Relaxed structures from a DFT study of interstitial H in amorphous Ga-Zn oxide (Ga:Zn = 1:5)

They can include metastable forms and reference structures, such as a clean host or a free molecule. Learned potentials proposed many of the starting structures, and made any amorphous part.

A periodic cell (Ga12HO78Zn60, charge +1), relaxed in r2SCAN:
151
Lattice="12.4148 0 0 0 12.4148 0 0 0 12.4148" pbc="T T T"
Ga 0.383 11.417 0.221
Zn 11.022 8.264 0.266
Zn 9.059 5.996 0.777
Zn 10.703 1.402 0.92
O 1.641 4.744 0.972
O 9.244 7.906 1.041
Zn 7.553 9.429 1.238
Zn 5.354 0.215 1.252
O 10.928 5.097 1.323
O 4.634 5.164 1.272
O 0.116 7.88 1.327
O 3.505 0.575 1.42
O 5.92 8.205 1.359
O 9.724 12.183 1.546
Zn 6.73 3.324 1.684
O 7.569 5.142 1.715
Zn 0.513 6.129 1.757
O 6.328 11.026 1.823
O 6.736 1.428 1.951
Zn 6.004 6.381 2.019
O 0.642 11.217 2.066
Ga 3.046 4.925 2.183
Zn 0.442 9.31 2.507
Zn 7.855 12.148 2.479
O 11.385 2.136 2.642
Zn 2.7 11.693 2.55
Ga 11.2 4.004 2.831
Zn 5.279 9.673 2.801
Zn 9.382 8.224 2.95
O 2.43 6.476 2.954
Zn 0.219 0.611 3.077
O 8.52 10.099 3.069
Zn 10.285 11.073 3.21
O 3.512 10.165 3.314
O 3.65 3.621 3.398
O 10.968 9.252 3.496
Zn 8.243 4.849 3.57
O 0.232 4.86 3.559
O 1.956 0.633 3.823
O 6.7 3.609 3.85
Zn 6.575 1.617 3.964
O 9.823 3.853 4.045
O 5.276 6.059 3.969
O 8.478 6.781 3.971
O 8.317 0.75 4.2
Zn 10.1 1.583 4.213
Ga 3.118 1.962 4.214
O 1.005 8.645 4.309
O 11.299 12.279 4.339
Zn 0.887 6.629 4.375
Ga 5.098 4.247 4.464
Zn 3.555 6.875 4.466
O 6.178 8.974 4.467
O 4.803 1.344 4.724
Zn 6.711 7.132 4.827
Zn 2.564 9.679 4.869
Zn 7.864 9.912 4.893
Ga 11.741 8.855 5.116
Zn 0.925 4.105 5.218
O 11.532 7.054 5.424
O 2.243 2.803 5.633
Zn 9.55 7.003 5.588
H 4.93 11.996 5.579
O 2.199 5.757 5.678
Zn 0.088 11.717 5.805
O 3.559 8.233 5.858
Zn 10.361 3.916 5.98
Zn 5.14 9.278 6.067
O 10.023 2.045 6.238
O 8.887 8.711 6.235
Zn 8.472 0.694 6.253
O 4.832 3.943 6.29
O 7.916 11.18 6.346
O 4.96 11.334 6.307
O 1.735 10.617 6.388
O 11.547 10.017 6.517
Zn 4.928 1.871 6.639
O 12.145 4.205 6.736
O 6.763 6.59 6.692
O 9.696 5.521 6.809
Zn 2.928 4.366 6.971
O 0.256 0.674 7.11
Zn 2.558 7.116 7.128
O 6.723 1.192 7.155
Zn 11.812 6.124 7.159
Zn 9.683 10.325 7.215
Zn 1.742 1.816 7.277
Zn 3.129 11.51 7.298
Zn 5.442 5.423 7.54
Ga 6.514 11.503 7.509
O 3.471 0.972 7.571
Ga 11.042 1.261 7.627
Zn 7.559 8.199 7.6
Zn 8.114 5.417 7.673
Zn 0.716 9.497 7.675
O 6.087 9.481 7.746
O 0.813 7.491 7.844
O 9.803 12.333 7.773
O 3.74 5.981 8.196
O 1.932 3.465 8.412
Zn 6.812 2.531 8.608
O 6.825 4.562 8.728
Zn 0.019 3.937 8.819
O 11.609 5.761 9.126
O 3.641 10.938 9.133
O 11.413 2.184 9.226
O 8.265 7.25 9.238
O 9.575 9.913 9.22
Zn 4.964 9.464 9.333
O 6.922 11.715 9.287
Zn 8.833 11.841 9.378
Zn 4.043 0.414 9.482
O 5.058 2.133 9.518
O 0.641 9.357 9.622
Zn 3.293 2.937 9.684
Ga 0.322 7.285 9.729
Zn 9.969 6.423 9.969
Zn 3.552 6.602 10.015
O 7.963 2.201 10.161
Zn 7.129 5.97 10.219
Zn 11.224 9.729 10.192
Zn 8.204 9.037 10.276
Zn 9.896 1.825 10.409
Zn 2.386 9.904 10.437
O 2.43 1.314 10.509
O 3.747 8.467 10.569
O 1.661 6.439 10.679
O 6.335 9.188 10.721
Zn 0.543 1.7 10.773
O 11.172 7.764 10.777
O 9.858 12.398 10.877
O 0.34 3.726 11.024
Zn 6.204 1.685 11.07
O 3.429 4.325 11.055
O 5.456 6.252 11.088
Zn 6.507 11.089 11.172
O 8.811 5.451 11.278
Zn 8.213 3.625 11.49
O 5.31 0.085 11.627
Ga 1.725 4.825 11.555
Zn 5.226 8.117 11.929
O 1.983 11.071 11.874
Zn 3.024 0.327 12.046
Ga 4.981 4.685 11.958
O 8.248 10.294 12.015
O 6.304 3.407 12.12
O 9.898 2.765 12.185
Zn 11.289 4.073 12.161
O 11.313 10.302 12.17
O 12.292 0.761 12.349
Ga 9.725 11.323 12.312

A periodic cell (Ga12HO78Zn60, charge +1), relaxed in HSE06:
151
Lattice="12.4148 0 0 0 12.4148 0 0 0 12.4148" pbc="T T T"
Ga 0.382 11.415 0.224
Zn 11.037 8.259 0.264
Zn 9.059 5.992 0.77
Zn 10.697 1.397 0.923
O 1.657 4.745 0.967
O 9.262 7.894 1.037
Zn 7.543 9.447 1.245
Zn 5.366 0.221 1.254
O 10.934 5.085 1.322
O 4.64 5.154 1.276
O 0.132 7.873 1.319
O 3.516 0.566 1.421
O 5.916 8.21 1.359
O 9.722 12.175 1.539
Zn 6.706 3.335 1.687
O 7.571 5.145 1.716
Zn 0.525 6.123 1.76
O 6.332 11.032 1.842
O 6.738 1.438 1.956
Zn 6.002 6.384 2.017
O 0.641 11.211 2.061
Ga 3.052 4.924 2.183
Zn 0.454 9.298 2.503
Zn 7.86 12.159 2.479
O 11.38 2.14 2.64
Zn 2.699 11.702 2.557
Ga 11.201 4.005 2.832
Zn 5.272 9.68 2.808
Zn 9.383 8.222 2.939
O 2.43 6.467 2.956
Zn 0.219 0.612 3.075
O 8.527 10.091 3.073
Zn 10.293 11.065 3.202
O 3.506 10.171 3.322
O 3.654 3.626 3.398
O 10.974 9.246 3.489
Zn 8.248 4.85 3.565
O 0.226 4.865 3.557
O 1.958 0.659 3.805
O 6.695 3.619 3.849
Zn 6.579 1.631 3.96
O 9.829 3.86 4.043
O 5.275 6.058 3.974
O 8.478 6.782 3.977
O 8.316 0.75 4.203
Zn 10.102 1.578 4.219
Ga 3.123 1.971 4.212
O 0.999 8.638 4.308
O 11.304 12.276 4.331
Zn 0.883 6.627 4.386
Ga 5.098 4.249 4.466
Zn 3.554 6.868 4.467
O 6.176 8.976 4.475
O 4.802 1.351 4.721
Zn 6.712 7.135 4.826
Zn 2.554 9.67 4.872
Zn 7.864 9.907 4.895
Ga 11.738 8.852 5.106
Zn 0.924 4.109 5.217
O 11.527 7.061 5.429
O 2.245 2.808 5.625
Zn 9.549 6.999 5.591
H 4.932 11.996 5.586
O 2.196 5.756 5.678
Zn 0.075 11.718 5.82
O 3.557 8.233 5.856
Zn 10.356 3.916 5.982
Zn 5.137 9.279 6.069
O 10.023 2.044 6.24
O 8.883 8.706 6.237
Zn 8.47 0.691 6.256
O 4.831 3.944 6.285
O 7.919 11.175 6.35
O 4.963 11.338 6.311
O 1.731 10.616 6.392
O 11.546 10.01 6.505
Zn 4.926 1.857 6.634
O 12.143 4.206 6.729
O 6.751 6.599 6.694
O 9.691 5.517 6.812
Zn 2.929 4.364 6.97
O 0.248 0.685 7.108
Zn 2.561 7.109 7.125
O 6.723 1.191 7.157
Zn 11.809 6.119 7.16
Zn 9.686 10.318 7.216
Zn 1.74 1.822 7.265
Zn 3.13 11.503 7.301
Zn 5.441 5.413 7.54
Ga 6.52 11.499 7.507
O 3.461 0.966 7.563
Ga 11.038 1.266 7.628
Zn 7.55 8.205 7.597
Zn 8.101 5.449 7.666
Zn 0.707 9.488 7.667
O 6.08 9.485 7.747
O 0.816 7.487 7.846
O 9.808 12.335 7.769
O 3.742 5.982 8.196
O 1.934 3.462 8.41
Zn 6.816 2.531 8.611
O 6.83 4.566 8.723
Zn 0.015 3.932 8.815
O 11.608 5.761 9.128
O 3.636 10.941 9.137
O 11.401 2.191 9.22
O 8.259 7.252 9.24
O 9.575 9.906 9.221
Zn 4.962 9.478 9.341
O 6.93 11.708 9.278
Zn 8.845 11.83 9.37
Zn 4.023 0.427 9.466
O 5.053 2.138 9.505
O 0.637 9.351 9.613
Zn 3.287 2.943 9.697
Ga 0.322 7.279 9.724
Zn 9.968 6.428 9.971
Zn 3.548 6.598 10.017
O 7.962 2.203 10.162
Zn 7.132 5.96 10.217
Zn 11.226 9.722 10.196
Zn 8.197 9.038 10.283
Zn 9.894 1.819 10.412
Zn 2.379 9.896 10.437
O 2.443 1.316 10.526
O 3.744 8.463 10.564
O 1.654 6.436 10.678
O 6.328 9.203 10.727
Zn 0.563 1.705 10.802
O 11.178 7.761 10.773
O 9.846 12.395 10.881
O 0.35 3.723 11.035
Zn 6.189 1.701 11.06
O 3.433 4.341 11.055
O 5.463 6.252 11.097
Zn 6.517 11.103 11.164
O 8.812 5.442 11.273
Zn 8.216 3.615 11.494
O 5.321 0.094 11.634
Ga 1.728 4.828 11.556
Zn 5.223 8.121 11.924
O 1.973 11.067 11.87
Zn 3.045 0.297 12.049
Ga 4.982 4.692 11.96
O 8.251 10.293 12.019
O 6.301 3.417 12.12
O 9.901 2.76 12.183
Zn 11.29 4.062 12.164
O 11.312 10.305 12.167
Ga 9.726 11.317 12.309
O 12.287 0.753 12.352

A periodic cell (Ga12HO78Zn60, charge +1), relaxed in r2SCAN:
151
Lattice="12.4148 0 0 0 12.4148 0 0 0 12.4148" pbc="T T T"
Zn 11.04 8.304 0.245
Ga 0.382 11.452 0.208
Zn 9.094 5.971 0.776
Zn 10.621 1.431 0.938
O 1.614 4.783 0.924
O 9.319 7.861 1.118
O 4.573 5.261 1.183
O 3.449 0.607 1.329
O 10.933 5.096 1.319
Zn 7.714 9.185 1.335
Zn 5.296 0.452 1.392
O 0.083 7.923 1.368
O 5.968 8.196 1.378
O 6.258 11.078 1.621
O 9.726 12.18 1.577
Zn 6.781 3.349 1.71
O 7.592 5.169 1.71
Zn 0.484 6.152 1.731
O 6.805 1.442 1.979
Zn 5.99 6.349 2.019
O 0.645 11.245 2.044
Ga 3.016 4.997 2.134
Zn 0.43 9.354 2.541
Zn 2.712 11.723 2.526
Zn 7.836 12.122 2.46
O 11.368 2.134 2.646
Zn 5.297 9.694 2.747
Ga 11.193 4.005 2.838
O 2.389 6.534 2.928
Zn 9.487 8.178 3.025
O 8.479 10.103 3.046
Zn 0.225 0.623 3.076
Zn 10.26 11.11 3.242
O 3.601 3.701 3.334
O 3.517 10.178 3.262
O 0.209 4.893 3.546
Zn 8.255 4.894 3.581
O 10.952 9.308 3.56
O 1.982 0.675 3.77
O 6.72 3.662 3.803
O 5.271 6.065 3.905
O 8.48 6.81 3.995
Zn 6.706 1.697 4.072
O 9.819 3.868 4.054
O 8.356 0.688 4.205
Zn 10.122 1.548 4.243
Ga 3.091 2.053 4.155
O 0.979 8.702 4.341
Ga 5.083 4.213 4.445
Zn 0.866 6.681 4.35
O 11.349 12.269 4.364
Zn 3.545 6.823 4.458
O 6.169 9.017 4.452
O 4.829 1.626 4.593
Zn 6.66 7.157 4.79
Zn 2.579 9.71 4.846
Zn 7.897 9.867 4.894
Zn 0.906 4.158 5.212
Ga 11.724 8.887 5.18
O 11.508 7.077 5.435
O 2.187 2.811 5.591
Zn 9.525 6.98 5.635
O 2.133 5.786 5.663
O 3.542 8.223 5.811
Zn 0.129 11.723 5.841
Zn 10.377 3.891 5.981
Zn 5.052 9.365 6.008
O 10.084 2.013 6.227
O 4.757 4.209 6.227
Zn 8.427 0.712 6.33
O 8.933 8.718 6.266
O 7.96 11.153 6.343
O 1.775 10.624 6.415
O 4.967 11.335 6.416
Zn 4.982 1.159 6.46
O 6.853 6.565 6.624
O 11.549 10.052 6.581
O 12.145 4.22 6.753
O 9.678 5.478 6.83
O 6.813 1.633 6.882
Zn 2.945 4.346 6.936
Zn 2.533 7.13 7.098
O 0.269 0.634 7.209
Zn 1.782 1.784 7.2
Zn 11.821 6.136 7.157
Zn 9.687 10.363 7.278
Ga 6.493 11.098 7.428
Zn 3.2 11.462 7.382
Zn 5.402 5.573 7.463
Zn 8.059 5.24 7.571
Zn 7.639 8.096 7.619
O 3.48 0.946 7.665
Ga 11.033 1.235 7.652
Zn 0.749 9.512 7.689
O 0.797 7.507 7.849
O 6.068 9.252 7.781
O 9.721 12.385 7.869
O 3.712 6.052 8.196
O 1.951 3.433 8.386
Zn 6.739 2.645 8.497
O 6.743 4.66 8.727
Zn 0.043 3.945 8.794
O 11.595 5.77 9.126
O 6.702 11.807 9.084
O 11.372 2.183 9.251
O 9.497 10.007 9.28
O 3.686 10.953 9.254
Zn 4.85 0.134 9.444
O 8.253 7.364 9.354
Zn 5.002 9.479 9.426
Zn 8.608 11.893 9.414
Zn 3.365 2.781 9.528
O 5.131 2.073 9.558
O 0.633 9.365 9.633
H 2.232 0.558 9.736
Ga 0.325 7.269 9.728
Zn 9.949 6.457 9.951
Zn 3.552 6.652 9.986
O 7.925 2.307 10.087
Zn 7.113 6.006 10.191
Zn 11.189 9.723 10.154
O 2.24 1.222 10.444
Zn 9.813 1.838 10.387
Zn 8.143 9.107 10.375
Zn 2.377 9.853 10.458
O 1.68 6.401 10.649
O 3.744 8.464 10.636
Zn 0.327 1.748 10.776
O 11.179 7.778 10.773
O 6.281 9.327 10.886
O 9.485 0.064 10.993
O 0.319 3.738 10.995
Zn 6.288 1.727 11.115
O 3.416 4.097 11.054
O 5.41 6.232 11.052
O 8.808 5.489 11.274
Zn 8.203 3.68 11.465
Ga 1.763 4.774 11.507
O 5.322 0.103 11.614
O 1.966 11.091 11.833
Zn 3.206 0.164 11.924
Ga 4.938 4.649 11.915
Zn 5.215 8.059 11.964
Zn 6.408 10.941 11.984
Zn 11.278 4.101 12.142
O 11.316 10.344 12.121
O 9.879 2.797 12.169
O 6.311 3.427 12.166
O 8.324 10.165 12.158
O 12.174 0.749 12.313
Ga 9.721 11.322 12.341

A periodic cell (Ga12HO78Zn60, charge +1), relaxed in HSE06:
151
Lattice="12.4148 0 0 0 12.4148 0 0 0 12.4148" pbc="T T T"
Zn 11.047 8.3 0.246
Ga 0.377 11.45 0.211
Zn 9.091 5.971 0.771
Zn 10.623 1.426 0.938
O 1.629 4.782 0.921
O 9.322 7.859 1.116
O 4.58 5.248 1.188
O 3.459 0.603 1.328
O 10.936 5.088 1.317
Zn 7.713 9.195 1.337
Zn 5.305 0.442 1.386
O 0.093 7.915 1.361
O 5.965 8.202 1.378
O 6.27 11.077 1.626
O 9.723 12.174 1.569
Zn 6.759 3.358 1.712
O 7.594 5.171 1.712
Zn 0.493 6.144 1.73
O 6.799 1.451 1.982
Zn 5.989 6.353 2.012
O 0.639 11.241 2.04
Ga 3.022 4.994 2.133
Zn 0.443 9.343 2.535
Zn 2.708 11.737 2.532
Zn 7.842 12.137 2.46
O 11.363 2.14 2.642
Ga 11.193 4.006 2.836
Zn 5.29 9.7 2.754
O 2.39 6.523 2.927
Zn 9.488 8.179 3.019
Zn 0.223 0.629 3.078
O 8.488 10.096 3.053
Zn 10.27 11.103 3.231
O 3.611 3.706 3.336
O 3.512 10.189 3.267
O 0.203 4.898 3.544
Zn 8.259 4.893 3.576
O 10.959 9.302 3.554
O 1.98 0.703 3.752
O 6.709 3.674 3.803
O 5.272 6.081 3.904
O 8.486 6.81 4
Zn 6.697 1.71 4.064
O 9.825 3.876 4.051
O 8.348 0.695 4.207
Ga 3.1 2.06 4.156
Zn 10.12 1.541 4.25
O 0.977 8.699 4.338
Ga 5.083 4.24 4.439
Zn 0.865 6.68 4.358
O 11.35 12.268 4.357
Zn 3.542 6.831 4.453
O 6.17 9.022 4.461
O 4.821 1.593 4.583
Zn 6.67 7.165 4.788
Zn 2.571 9.711 4.851
Zn 7.895 9.872 4.898
Zn 0.907 4.16 5.208
Ga 11.726 8.886 5.169
O 11.507 7.086 5.441
O 2.19 2.816 5.583
Zn 9.529 6.98 5.639
O 2.131 5.789 5.661
O 3.539 8.229 5.808
Zn 0.118 11.726 5.855
Zn 10.377 3.894 5.98
Zn 5.059 9.354 6.021
O 10.083 2.017 6.231
O 4.754 4.22 6.214
Zn 8.421 0.715 6.334
O 8.928 8.715 6.268
Zn 4.983 1.135 6.448
O 1.771 10.626 6.423
O 7.959 11.151 6.353
O 4.969 11.323 6.43
O 6.84 6.572 6.625
O 11.548 10.047 6.569
O 12.145 4.224 6.746
O 9.672 5.474 6.829
O 6.807 1.628 6.889
Zn 2.944 4.345 6.926
Zn 2.537 7.127 7.094
O 0.263 0.651 7.201
Zn 1.791 1.786 7.194
Zn 11.826 6.135 7.158
Zn 9.689 10.358 7.277
Ga 6.495 11.091 7.433
Zn 3.201 11.459 7.39
Zn 8.042 5.252 7.547
Zn 5.397 5.563 7.467
Zn 7.634 8.096 7.62
O 3.48 0.94 7.658
Ga 11.03 1.241 7.652
Zn 0.738 9.507 7.686
O 6.067 9.253 7.791
O 0.802 7.507 7.853
O 9.727 12.389 7.866
O 3.714 6.064 8.198
O 1.957 3.432 8.383
Zn 6.732 2.64 8.503
O 6.746 4.66 8.72
Zn 0.043 3.942 8.788
O 11.597 5.773 9.126
O 6.704 11.8 9.083
O 11.37 2.18 9.251
O 9.497 10.002 9.279
O 3.68 10.957 9.264
Zn 4.859 0.133 9.441
O 8.249 7.362 9.354
Zn 4.999 9.491 9.44
Zn 8.617 11.885 9.405
Zn 3.358 2.781 9.543
O 5.124 2.071 9.559
O 0.63 9.36 9.629
H 2.244 0.557 9.742
Ga 0.325 7.265 9.725
Zn 9.949 6.462 9.954
Zn 3.545 6.649 9.992
O 7.927 2.31 10.088
Zn 7.114 5.998 10.185
Zn 11.191 9.717 10.162
O 2.244 1.216 10.448
Zn 9.81 1.829 10.39
Zn 8.138 9.105 10.377
Zn 2.37 9.85 10.465
O 3.74 8.462 10.637
O 1.672 6.397 10.652
Zn 0.334 1.745 10.777
O 11.185 7.775 10.771
O 6.278 9.332 10.895
O 9.474 0.059 10.993
O 0.326 3.734 11.004
Zn 6.283 1.737 11.111
O 3.418 4.111 11.056
O 5.416 6.23 11.06
O 8.809 5.482 11.271
Zn 8.208 3.672 11.468
Ga 1.764 4.773 11.508
O 5.329 0.106 11.616
O 1.958 11.088 11.84
Zn 3.204 0.154 11.932
Ga 4.941 4.652 11.917
Zn 5.212 8.06 11.962
Zn 6.412 10.944 11.986
Zn 11.278 4.091 12.143
O 11.311 10.348 12.121
O 9.883 2.791 12.167
O 6.31 3.433 12.165
O 8.326 10.164 12.156
O 12.169 0.741 12.306
Ga 9.718 11.32 12.335

A periodic cell (Ga12HO78Zn60, charge +1), relaxed in r2SCAN:
151
Lattice="12.4148 0 0 0 12.4148 0 0 0 12.4148" pbc="T T T"
Zn 11.098 8.335 0.178
Ga 0.418 11.388 0.19
Zn 9.14 5.945 0.79
Zn 10.649 1.362 0.947
O 1.604 4.734 0.972
O 9.391 7.837 1.078
O 4.571 5.263 1.195
O 10.972 5.048 1.33
O 0.134 7.882 1.299
Zn 5.322 0.423 1.389
O 3.471 0.618 1.409
O 6.031 8.121 1.424
Zn 7.742 9.152 1.365
O 9.716 12.129 1.578
Zn 6.846 3.305 1.719
O 7.631 5.14 1.712
O 6.273 11.033 1.669
Zn 0.454 6.114 1.753
O 6.83 1.407 2.001
O 0.678 11.188 2.034
Zn 6.005 6.275 2.091
Ga 3.016 4.991 2.155
Zn 0.473 9.286 2.516
Zn 2.733 11.668 2.524
Zn 7.848 12.081 2.482
O 11.421 2.101 2.626
Zn 5.32 9.648 2.787
Ga 11.221 3.955 2.85
Zn 0.26 0.575 3.022
O 2.394 6.502 2.987
Zn 9.511 8.122 2.999
O 8.502 10.035 3.066
O 3.515 10.094 3.211
Zn 10.283 11.034 3.218
O 3.544 3.684 3.338
O 10.988 9.23 3.53
O 0.185 4.892 3.606
Zn 8.291 4.852 3.592
O 1.994 0.611 3.807
O 6.761 3.639 3.802
O 9.835 3.795 4.045
O 5.258 5.95 3.975
O 8.516 6.766 3.999
Zn 6.748 1.666 4.073
O 8.368 0.64 4.215
Zn 10.144 1.484 4.238
Ga 3.058 2.029 4.155
O 0.995 8.652 4.33
O 11.356 12.238 4.287
Zn 0.877 6.653 4.395
Ga 5.074 4.051 4.452
Zn 3.547 6.735 4.531
O 6.183 8.914 4.46
O 4.861 1.848 4.604
Zn 6.678 7.065 4.794
Zn 2.609 9.662 4.82
Zn 7.871 9.84 4.907
Ga 11.759 8.895 5.174
Zn 0.89 4.127 5.262
O 2.192 2.802 5.61
Zn 9.536 7.011 5.643
O 11.544 7.101 5.567
Zn 0.172 11.763 5.741
O 2.075 5.788 5.79
O 3.507 8.166 5.836
Zn 10.351 3.813 5.98
Zn 5.071 9.211 6.051
O 10.106 1.945 6.216
O 4.994 11.169 6.225
O 4.758 4.061 6.298
O 8.888 8.698 6.301
O 1.799 10.693 6.29
O 7.94 11.151 6.337
Zn 8.412 0.711 6.352
O 11.514 10.112 6.495
Zn 5.031 1.893 6.565
O 6.815 6.548 6.656
O 12.113 4.164 6.792
O 9.658 5.441 6.777
O 6.935 1.871 6.856
Zn 2.909 4.37 7.016
O 0.287 0.677 7.104
Zn 3.311 11.591 7.066
Zn 1.822 1.762 7.245
Zn 11.674 6.045 7.178
Zn 2.474 7.198 7.19
Zn 9.673 10.37 7.263
Ga 6.422 11.077 7.362
O 3.622 1.035 7.541
Zn 5.391 5.513 7.493
Zn 8.048 5.236 7.552
Ga 11.055 1.167 7.655
Zn 7.594 8.1 7.659
Zn 0.711 9.771 7.702
O 6.024 9.241 7.864
O 9.696 12.376 7.883
O 3.697 6.04 8.204
O 0.932 7.838 8.166
O 1.957 3.394 8.438
Zn 6.844 2.669 8.581
Zn 0.036 3.824 8.807
O 6.766 4.678 8.76
O 6.625 11.896 8.973
O 11.593 5.72 9.113
O 3.673 11.057 9.055
Zn 4.775 0.269 9.243
O 11.397 2.104 9.262
O 9.39 10.006 9.255
O 0.323 10.655 9.322
O 8.257 7.365 9.388
Zn 8.52 11.89 9.387
Zn 4.879 9.618 9.488
O 5.154 2.145 9.573
Zn 3.284 2.632 9.657
Ga 0.346 7.073 9.754
Zn 1.95 11.406 9.927
Zn 3.589 6.473 10.042
Zn 9.972 6.561 9.981
O 7.973 2.284 10.134
Zn 11.165 9.941 10.056
Zn 7.166 5.97 10.222
O 2.278 1.057 10.428
Zn 9.865 1.758 10.42
Zn 8.069 9.13 10.364
O 11.328 7.922 10.631
O 1.708 6.324 10.718
O 3.765 8.352 10.746
Zn 0.449 1.63 10.752
O 6.2 9.347 10.887
O 9.409 0.005 10.991
O 0.34 3.667 11.007
Zn 6.309 1.68 11.114
O 3.447 4.105 11.067
O 5.442 6.197 11.067
H 2.964 8.767 11.1
O 8.887 5.477 11.275
Zn 8.256 3.661 11.494
Ga 1.773 4.68 11.567
O 5.351 0.114 11.689
O 2.028 11.031 11.848
Zn 3.178 0.263 11.996
Ga 4.978 4.608 11.953
Zn 5.347 7.984 12.019
Zn 6.394 10.94 12.025
O 11.3 10.322 12.13
O 9.894 2.738 12.197
O 6.355 3.404 12.182
Zn 11.314 4.004 12.175
O 8.289 10.12 12.167
O 12.175 0.683 12.301
Ga 9.697 11.278 12.341

A periodic cell (Ga12HO78Zn60, charge +1), relaxed in HSE06:
151
Lattice="12.4148 0 0 0 12.4148 0 0 0 12.4148" pbc="T T T"
Zn 11.11 8.336 0.179
Ga 0.414 11.387 0.194
Zn 9.138 5.947 0.784
Zn 10.648 1.357 0.95
O 1.617 4.735 0.968
O 9.396 7.835 1.076
O 4.574 5.254 1.196
O 10.976 5.041 1.329
O 0.141 7.876 1.297
Zn 5.331 0.413 1.386
O 3.48 0.615 1.411
O 6.028 8.124 1.423
Zn 7.739 9.162 1.367
O 9.713 12.121 1.571
Zn 6.825 3.312 1.719
O 7.633 5.142 1.709
O 6.284 11.027 1.676
Zn 0.463 6.108 1.754
O 6.826 1.413 2.006
O 0.673 11.182 2.031
Zn 6.003 6.276 2.085
Ga 3.02 4.992 2.152
Zn 0.485 9.275 2.517
Zn 2.728 11.676 2.526
Zn 7.854 12.089 2.481
O 11.416 2.105 2.625
Ga 11.222 3.955 2.848
Zn 5.312 9.649 2.793
Zn 0.26 0.579 3.023
O 2.391 6.492 2.989
Zn 9.513 8.124 2.992
O 8.512 10.025 3.071
O 3.509 10.101 3.215
Zn 10.293 11.025 3.208
O 3.549 3.691 3.336
O 10.993 9.223 3.533
O 0.177 4.896 3.606
Zn 8.294 4.853 3.581
O 1.996 0.636 3.791
O 6.755 3.651 3.797
O 9.839 3.804 4.038
O 5.26 5.954 3.975
O 8.517 6.767 4.001
Zn 6.75 1.68 4.063
Ga 3.061 2.041 4.15
O 8.362 0.64 4.216
Zn 10.145 1.469 4.244
O 0.99 8.645 4.333
O 11.361 12.234 4.28
Ga 5.073 4.056 4.45
Zn 0.875 6.651 4.407
Zn 3.546 6.732 4.529
O 6.185 8.915 4.466
O 4.858 1.857 4.596
Zn 6.682 7.068 4.793
Zn 2.601 9.655 4.823
Zn 7.872 9.838 4.91
Ga 11.759 8.892 5.174
Zn 0.89 4.13 5.262
O 2.197 2.811 5.602
Zn 9.535 7.008 5.642
O 11.54 7.107 5.578
O 2.071 5.791 5.795
O 3.51 8.166 5.831
Zn 0.16 11.762 5.756
Zn 10.345 3.808 5.97
Zn 5.077 9.204 6.057
O 10.104 1.943 6.215
O 5 11.159 6.233
O 4.756 4.068 6.29
O 8.888 8.694 6.302
O 1.796 10.696 6.289
O 7.941 11.148 6.344
Zn 8.406 0.714 6.357
O 11.516 10.105 6.491
Zn 5.029 1.893 6.551
O 6.806 6.555 6.659
O 12.106 4.154 6.785
O 9.651 5.433 6.772
O 6.928 1.869 6.866
Zn 2.911 4.373 7.014
O 0.28 0.694 7.096
Zn 3.316 11.58 7.065
Zn 1.825 1.768 7.233
Zn 11.653 6.023 7.172
Zn 2.484 7.199 7.191
Zn 9.675 10.37 7.264
Ga 6.426 11.069 7.364
O 3.621 1.028 7.529
Zn 8.034 5.249 7.536
Zn 5.39 5.505 7.497
Ga 11.052 1.174 7.655
Zn 7.596 8.102 7.66
Zn 0.711 9.775 7.706
O 6.027 9.242 7.869
O 9.699 12.383 7.881
O 3.702 6.043 8.207
O 0.96 7.854 8.184
O 1.959 3.393 8.435
Zn 6.838 2.67 8.59
Zn 0.036 3.819 8.803
O 6.772 4.679 8.757
O 6.622 11.892 8.969
O 11.6 5.729 9.108
O 3.669 11.055 9.056
Zn 4.773 0.272 9.213
O 11.392 2.107 9.262
O 9.388 10.005 9.255
O 0.321 10.666 9.32
O 8.258 7.364 9.39
Zn 8.526 11.887 9.378
Zn 4.878 9.621 9.493
O 5.143 2.142 9.571
Zn 3.274 2.633 9.671
Ga 0.351 7.076 9.748
Zn 1.951 11.399 9.938
Zn 3.584 6.464 10.047
Zn 9.976 6.566 9.986
O 7.972 2.284 10.136
Zn 11.169 9.942 10.058
Zn 7.169 5.968 10.218
O 2.28 1.058 10.441
Zn 9.861 1.751 10.424
Zn 8.066 9.129 10.368
O 11.336 7.919 10.628
O 1.701 6.324 10.72
O 3.759 8.346 10.747
Zn 0.454 1.634 10.767
O 6.194 9.35 10.894
O 9.404 -0.001 10.991
O 0.346 3.668 11.016
Zn 6.299 1.687 11.107
O 3.448 4.123 11.066
O 5.448 6.197 11.074
H 2.961 8.754 11.103
O 8.889 5.47 11.271
Zn 8.259 3.652 11.497
Ga 1.773 4.685 11.568
O 5.362 0.118 11.703
O 2.022 11.032 11.856
Zn 3.187 0.254 12.002
Ga 4.979 4.612 11.952
Zn 5.339 7.986 12.019
Zn 6.394 10.938 12.03
O 11.296 10.325 12.13
O 9.897 2.733 12.196
O 6.351 3.409 12.18
Zn 11.312 3.998 12.176
O 8.291 10.118 12.166
O 12.172 0.677 12.304
Ga 9.694 11.275 12.335
